Relaxed point defects in OsSSe (Pca21)

Each is one defect in a periodic cell, named by the atoms that it adds and removes. Nearby atoms may have rearranged, and its site needn't be the most stable one. Unless it was free, the lattice is the bulk crystal's, which may come from another functional.

Se in place of one Os atom (Os15S16Se17, charge +3, atomic moments summing to 0.9 μB), loosely relaxed in r2SCAN:
48
Lattice="5.8095 -5.8128 -5.8082 5.8095 5.8128 -5.8082 5.8095 -5.8128 5.8082" pbc="T T T"
Os 11.669 -1.514 -8.711
Os 8.754 1.515 -8.708
Se 9.399 -0.775 -8.036
S 9.197 -3.574 -6.572
S 12.362 -2.003 -6.569
S 15.213 -3.64 -6.503
S 9.394 2.156 -6.494
S 6.492 3.638 -6.481
Se 11.59 -4.28 -5.795
Os 8.678 -1.52 -5.798
Se 14 -5.112 -5.083
Se 8.033 -5.046 -5.121
Se 10.927 -0.778 -5.113
Se 8.043 0.782 -5.146
Se 5.152 5.029 -5.148
S 8.052 -7.976 -3.59
S 13.849 -7.983 -3.583
S 5.134 -3.646 -3.588
S 8.035 -2.164 -3.583
S 5.149 2.167 -3.585
S 10.874 -3.594 -3.41
Os 11.665 -7.34 -2.883
Os 8.752 -4.293 -2.893
Os 5.853 -1.512 -2.901
Os 11.663 -1.528 -2.878
Os 2.959 1.514 -2.89
Os 8.777 1.515 -2.89
Se 6.57 0.716 -2.354
Se 9.397 -6.59 -2.229
Se 6.482 -5.018 -2.244
Se 12.297 -5.049 -2.224
Se 3.59 -0.781 -2.223
Se 9.402 -0.783 -2.226
S 12.268 -7.97 -0.668
S 9.384 -3.661 -0.655
S 6.501 -2.192 -0.696
Os 11.569 -10.105 0.004
Os 8.67 -7.329 0.002
Os 5.761 -4.313 0.011
Os 11.575 -4.301 0.02
Os 2.869 -1.523 0.013
Os 8.67 -1.531 0.007
Se 10.934 -6.585 0.683
Se 8.024 -5.043 0.679
Se 5.115 -0.929 0.718
S 8.036 -7.981 2.222
S 5.147 -3.676 2.227
Se 6.494 -5.041 3.579

Se in place of one Os atom (Os15S16Se17, charge +5, atomic moments summing to 0.9 μB), loosely relaxed in r2SCAN:
48
Lattice="5.8095 -5.8128 -5.8082 5.8095 5.8128 -5.8082 5.8095 -5.8128 5.8082" pbc="T T T"
Os 11.674 -1.527 -8.703
Os 8.744 1.524 -8.712
Se 9.4 -0.775 -8.043
S 9.172 -3.569 -6.577
S 12.396 -1.948 -6.599
S 15.222 -3.644 -6.504
S 9.395 2.15 -6.502
S 6.491 3.635 -6.48
Se 11.59 -4.322 -5.78
Os 8.69 -1.522 -5.8
Se 14.017 -5.115 -5.073
Se 8.023 -5.043 -5.124
Se 10.934 -0.789 -5.119
Se 8.047 0.789 -5.148
Se 5.153 5.03 -5.148
S 8.06 -7.976 -3.589
S 13.855 -7.976 -3.577
S 5.132 -3.645 -3.591
S 8.041 -2.157 -3.583
S 5.143 2.161 -3.591
S 10.867 -3.602 -3.388
Os 11.666 -7.331 -2.886
Os 8.749 -4.294 -2.904
Os 5.853 -1.506 -2.887
Os 11.666 -1.542 -2.899
Os 2.97 1.513 -2.879
Os 8.773 1.518 -2.876
Se 6.574 0.716 -2.36
Se 9.394 -6.587 -2.231
Se 6.476 -5 -2.249
Se 12.299 -5.044 -2.216
Se 3.59 -0.779 -2.227
Se 9.402 -0.788 -2.23
S 12.262 -7.97 -0.67
S 9.378 -3.665 -0.652
S 6.503 -2.178 -0.705
Os 11.566 -10.104 0.005
Os 8.661 -7.338 0.004
Os 5.761 -4.303 0.01
Os 11.575 -4.297 0.025
Os 2.878 -1.516 0.009
Os 8.654 -1.526 0.004
Se 10.937 -6.577 0.679
Se 8.021 -5.033 0.686
Se 5.092 -0.983 0.739
S 8.038 -7.979 2.228
S 5.146 -3.69 2.23
Se 6.487 -5.043 3.577

S in place of one Os atom (Os15S17Se16, charge +4, atomic moments summing to 1.8 μB), loosely relaxed in r2SCAN:
48
Lattice="5.8095 -5.8128 -5.8082 5.8095 5.8128 -5.8082 5.8095 -5.8128 5.8082" pbc="T T T"
Os 11.672 -1.531 -8.697
Os 8.745 1.518 -8.713
Se 9.396 -0.774 -8.04
S 9.221 -3.578 -6.561
S 12.384 -1.969 -6.588
S 15.211 -3.653 -6.504
S 9.396 2.158 -6.502
S 6.49 3.635 -6.48
S 11.611 -4.342 -5.788
Os 8.679 -1.518 -5.801
Se 13.975 -5.108 -5.085
Se 8.035 -5.027 -5.128
Se 10.93 -0.793 -5.116
Se 8.044 0.789 -5.144
Se 5.151 5.034 -5.142
S 8.056 -7.978 -3.587
S 13.853 -7.979 -3.577
S 5.129 -3.644 -3.591
S 8.04 -2.159 -3.583
S 5.145 2.157 -3.582
S 10.879 -3.612 -3.436
Os 11.664 -7.321 -2.89
Os 8.75 -4.293 -2.896
Os 5.857 -1.505 -2.89
Os 11.664 -1.536 -2.892
Os 2.962 1.516 -2.882
Os 8.779 1.514 -2.887
Se 6.571 0.727 -2.323
Se 9.393 -6.586 -2.23
Se 6.477 -5.004 -2.249
Se 12.291 -5.031 -2.223
Se 3.592 -0.775 -2.23
Se 9.404 -0.787 -2.228
S 12.262 -7.977 -0.672
S 9.383 -3.664 -0.657
S 6.507 -2.182 -0.708
Os 11.561 -10.107 0.004
Os 8.656 -7.344 0.003
Os 5.76 -4.305 0.008
Os 11.574 -4.297 0.025
Os 2.879 -1.505 0.01
Os 8.66 -1.527 0.008
Se 10.937 -6.577 0.678
Se 8.023 -5.036 0.686
Se 5.098 -0.965 0.733
S 8.035 -7.98 2.23
S 5.149 -3.683 2.229
Se 6.492 -5.042 3.579

S in place of one Os atom (Os15S17Se16, charge +3, atomic moments summing to 0.9 μB), loosely relaxed in r2SCAN:
48
Lattice="5.8095 -5.8128 -5.8082 5.8095 5.8128 -5.8082 5.8095 -5.8128 5.8082" pbc="T T T"
Os 11.674 -1.522 -8.704
Os 8.746 1.518 -8.71
Se 9.401 -0.774 -8.039
S 9.229 -3.578 -6.562
S 12.36 -2.03 -6.566
S 15.212 -3.646 -6.495
S 9.396 2.154 -6.495
S 6.492 3.636 -6.483
S 11.607 -4.27 -5.815
Os 8.682 -1.52 -5.8
Se 13.974 -5.104 -5.09
Se 8.042 -5.045 -5.127
Se 10.927 -0.783 -5.117
Se 8.039 0.783 -5.146
Se 5.149 5.03 -5.144
S 8.057 -7.977 -3.59
S 13.849 -7.982 -3.58
S 5.133 -3.645 -3.587
S 8.036 -2.161 -3.584
S 5.147 2.163 -3.582
S 10.875 -3.601 -3.432
Os 11.661 -7.336 -2.889
Os 8.752 -4.291 -2.899
Os 5.853 -1.504 -2.89
Os 11.66 -1.536 -2.89
Os 2.961 1.513 -2.885
Os 8.774 1.512 -2.883
Se 6.568 0.724 -2.337
Se 9.395 -6.591 -2.228
Se 6.483 -5.021 -2.242
Se 12.292 -5.046 -2.228
Se 3.589 -0.779 -2.22
Se 9.402 -0.786 -2.226
S 12.268 -7.973 -0.671
S 9.384 -3.659 -0.655
S 6.494 -2.188 -0.688
Os 11.572 -10.107 0.007
Os 8.666 -7.337 0.005
Os 5.762 -4.315 0.012
Os 11.573 -4.3 0.022
Os 2.872 -1.523 0.012
Os 8.662 -1.525 0.007
Se 10.933 -6.583 0.685
Se 8.023 -5.045 0.683
Se 5.12 -0.897 0.711
S 8.036 -7.981 2.222
S 5.145 -3.675 2.225
Se 6.492 -5.044 3.582

S in place of one Os atom (Os15S17Se16, charge +5, atomic moments summing to 0.9 μB), loosely relaxed in r2SCAN:
48
Lattice="5.8095 -5.8128 -5.8082 5.8095 5.8128 -5.8082 5.8095 -5.8128 5.8082" pbc="T T T"
Os 11.669 -1.538 -8.696
Os 8.736 1.518 -8.717
Se 9.39 -0.773 -8.042
S 9.211 -3.579 -6.562
S 12.411 -1.882 -6.625
S 15.216 -3.655 -6.512
S 9.393 2.156 -6.506
S 6.492 3.635 -6.477
S 11.63 -4.405 -5.756
Os 8.684 -1.518 -5.799
Se 13.973 -5.112 -5.081
Se 8.034 -5.024 -5.129
Se 10.934 -0.804 -5.116
Se 8.048 0.79 -5.144
Se 5.15 5.042 -5.147
S 8.057 -7.979 -3.587
S 13.855 -7.978 -3.572
S 5.116 -3.644 -3.598
S 8.044 -2.157 -3.583
S 5.137 2.152 -3.59
S 10.88 -3.62 -3.425
Os 11.663 -7.323 -2.886
Os 8.748 -4.294 -2.892
Os 5.86 -1.507 -2.883
Os 11.663 -1.538 -2.897
Os 2.964 1.518 -2.88
Os 8.775 1.516 -2.884
Se 6.47 -4.984 -2.259
Se 6.575 0.724 -2.318
Se 9.394 -6.583 -2.234
Se 12.288 -5.032 -2.219
Se 3.592 -0.772 -2.231
Se 9.402 -0.79 -2.23
S 12.262 -7.974 -0.67
S 9.384 -3.668 -0.655
S 6.519 -2.17 -0.721
Os 11.558 -10.101 0.002
Os 8.641 -7.348 -0.003
Os 5.76 -4.291 0.006
Os 11.575 -4.294 0.029
Os 2.89 -1.502 0.013
Os 8.656 -1.53 0.01
Se 10.937 -6.572 0.674
Se 8.023 -5.027 0.688
Se 5.091 -1.016 0.748
S 8.033 -7.978 2.234
S 5.147 -3.693 2.234
Se 6.492 -5.041 3.578

One Os vacancy (Os35S36Se36, charge -2), relaxed in r2SCAN:
107
Lattice="0 -5.8128 -11.6164 -11.619 0 5.8082 -5.8095 11.6257 0" pbc="T T T"
Se -3.599 0.774 -10.922
Se -6.498 5.038 -10.925
S -0.689 -3.655 -9.399
S -3.599 -2.165 -9.399
S -6.498 2.163 -9.403
Os -2.867 -4.305 -8.715
Os -5.76 -1.487 -8.699
Os -8.67 1.513 -8.697
Os -5.765 4.299 -8.7
Se -5.119 -5.014 -7.98
Se -8.026 -0.783 -8.021
Se -2.208 -0.783 -8.017
Se -5.12 0.788 -8.028
Se -8.024 5.036 -8.02
S -2.242 -3.684 -6.48
S -8.063 -3.639 -6.499
S -10.943 -2.16 -6.493
S -5.117 -2.135 -6.518
S -13.832 2.156 -6.491
S -8.027 2.156 -6.498
S -5.124 3.647 -6.497
S -10.947 3.67 -6.461
Os -11.671 -4.297 -5.793
Os -8.788 -1.521 -5.798
Os -2.951 -1.494 -5.789
Os -11.663 1.5 -5.783
Os -5.852 1.515 -5.799
Os -14.552 4.278 -5.79
Os -8.738 4.3 -5.785
Os -5.845 7.322 -5.79
Se -6.48 -0.834 -5.152
Se -12.314 -0.785 -5.111
Se -9.4 0.775 -5.114
Se -3.598 0.778 -5.119
Se -12.279 5.043 -5.116
Se -6.498 5.03 -5.12
Se -15.174 6.62 -5.134
Se -9.43 6.589 -5.148
S -9.4 -2.168 -3.588
S -3.6 -2.175 -3.605
S -12.3 2.153 -3.586
S -6.495 2.155 -3.601
S -9.398 3.648 -3.598
S -3.594 3.648 -3.595
S -15.209 3.652 -3.596
S -6.497 7.969 -3.595
S -12.315 7.956 -3.545
Os -11.57 -1.522 -2.882
Os -5.756 -1.527 -2.869
Os -14.476 1.514 -2.888
Os -8.662 1.513 -2.888
Os -2.862 1.516 -2.891
Os -11.576 4.272 -2.894
Os -5.762 4.296 -2.891
Os -14.472 7.329 -2.857
Os -8.651 7.325 -2.902
Se -8.012 -0.783 -2.213
Se -2.214 -0.785 -2.216
Se -10.922 0.774 -2.21
Se -5.117 0.773 -2.216
Se -13.824 5.028 -2.213
Se -8.026 5.035 -2.216
Se -16.736 6.591 -2.215
Se -10.952 6.609 -2.242
Se -5.117 6.592 -2.213
S -10.93 -2.17 -0.686
S -13.833 2.161 -0.69
S -8.022 2.159 -0.687
S -2.217 2.154 -0.69
S -10.929 3.648 -0.689
S -5.126 3.647 -0.691
S -13.84 7.968 -0.674
S -8.03 7.973 -0.695
S -10.933 9.461 -0.684
S -5.118 9.469 -0.683
Os -8.758 -1.518 0.019
Os -11.661 1.511 0.02
Os -5.85 1.513 0.01
Os -14.568 4.295 0.016
Os -8.762 4.297 0.015
Os -2.954 4.293 0.02
Os -11.667 7.323 0.029
Os -5.857 7.329 0.012
Os -8.761 10.107 0.018
Se -12.307 -0.789 0.695
Se -6.497 -0.778 0.699
Se -9.398 0.776 0.693
Se -3.598 0.777 0.692
Se -12.309 5.03 0.693
Se -6.506 5.03 0.689
Se -15.216 6.589 0.7
Se -9.409 6.592 0.688
S -12.306 2.157 2.218
S -9.404 3.643 2.213
S -12.302 7.976 2.224
S -15.205 9.465 2.223
S -9.407 9.466 2.22
S -6.466 2.144 2.255
Os -8.694 1.51 2.925
Os -11.575 4.295 2.921
Os -14.472 7.323 2.925
Os -17.379 10.107 2.924
Os -11.571 10.12 2.911
Se -10.928 0.777 3.599
Se -13.831 5.029 3.6
Se -10.926 6.592 3.604
Se -13.817 10.855 3.61
